Relaxed crystal structures

RbReO4 (I41/amd), relaxed in r2SCAN:
{"group": "I4_1/amd", "origin": 2, "cell": {"a": 5.825, "c": 13.878}, "sites": [["Rb", "4a", 0, 0.75, 0.125], ["Re", "4b", 0, 0.25, 0.375], ["O", "16h", 0, 0.0068, 0.3037]]}

RaMoO4 (I41/amd), relaxed in r2SCAN:
{"group": "I4_1/amd", "origin": 2, "cell": {"a": 8.172, "c": 7.318}, "sites": [["Ra", "4a", 0, 0.75, 0.125], ["Mo", "4b", 0, 0.25, 0.375], ["O", "16h", 0, 0.0789, 0.2267]]}
